Relaxed structures: Fm-3m Pd(111) on Pm-3m ScPd3(111)

4 cells of Pd(111) on 1 of ScPd3(111), with [01-1] along [10-1]; the film is strained by +1.8% and +1.8% in the plane and −1.5% along its normal. The learned potential PET-MAD placed the film on the substrate, for up to three pairs of terminations. DFT then relaxed up to 6 Å on each side of the interface, with the rest of the substrate held and the rest of the film rigid, and the same atoms of each slab alone.

The interface (Pd42Sc6), relaxed in r2SCAN+rVV10:
48
Lattice="5.6084 0 0 -2.8042 4.857 0 0 0 38.4" pbc="T T F"
Pd -0.003 1.642 6.888
Pd -1.388 4.039 6.888
Pd 1.379 4.04 6.89
Sc 2.801 1.623 6.963
Sc -0.006 3.239 9.122
Pd 1.398 0.812 9.151
Pd 4.206 0.811 9.151
Pd 2.8 3.243 9.151
Sc 0 0 11.428
Pd 2.804 0 11.428
Pd -1.402 2.429 11.428
Pd 1.402 2.429 11.428
Pd 0 1.619 13.718
Sc 2.804 1.619 13.718
Pd -1.402 4.048 13.718
Pd 1.402 4.048 13.718
Pd 1.402 0.812 15.993
Pd 4.204 0.81 15.991
Sc -0.006 3.241 16.001
Pd 2.802 3.237 15.993
Pd 2.796 0.009 18.262
Sc 5.598 0.005 18.273
Pd 1.393 2.433 18.263
Pd 4.194 2.432 18.262
Pd 1.401 0.805 20.5
Pd 4.216 0.804 20.503
Pd 0.002 3.236 20.474
Pd 2.807 3.24 20.5
Pd 0.009 1.617 22.723
Pd 2.811 1.614 22.748
Pd -1.39 4.04 22.725
Pd 1.407 4.04 22.723
Pd 5.607 0 24.935
Pd -1.399 2.43 24.939
Pd 1.397 2.43 24.936
Pd -0.001 4.853 24.939
Pd 1.39 0.816 27.131
Pd 4.194 0.816 27.131
Pd -0.012 3.244 27.131
Pd 2.792 3.244 27.131
Pd -0.01 1.625 29.319
Pd 2.795 1.625 29.319
Pd -1.412 4.053 29.319
Pd 1.393 4.053 29.319
Pd 2.793 0.008 31.534
Pd 5.597 0.008 31.534
Pd 1.391 2.437 31.534
Pd 4.195 2.437 31.534

The strained slab of Fm-3m Pd(111) alone (Pd24), relaxed in r2SCAN+rVV10:
24
Lattice="5.6084 0 0 -2.8042 4.857 0 0 0 24" pbc="T T F"
Pd 1.41 0.807 6.505
Pd 4.215 0.808 6.505
Pd 0.009 3.234 6.505
Pd 2.812 3.235 6.507
Pd 0.002 1.616 8.72
Pd 2.807 1.617 8.722
Pd -1.399 4.044 8.72
Pd 1.404 4.045 8.72
Pd -1.4 2.425 10.905
Pd 1.402 2.426 10.905
Pd 0 4.853 10.906
Pd 2.804 4.853 10.905
Pd 1.404 0.806 13.092
Pd 4.208 0.806 13.092
Pd 0.002 3.234 13.092
Pd 2.806 3.234 13.092
Pd 0.004 1.615 15.28
Pd 2.808 1.615 15.28
Pd -1.398 4.043 15.28
Pd 1.406 4.043 15.28
Pd -1.399 2.427 17.495
Pd 1.405 2.427 17.495
Pd -2.801 4.856 17.495
Pd 0.003 4.856 17.495
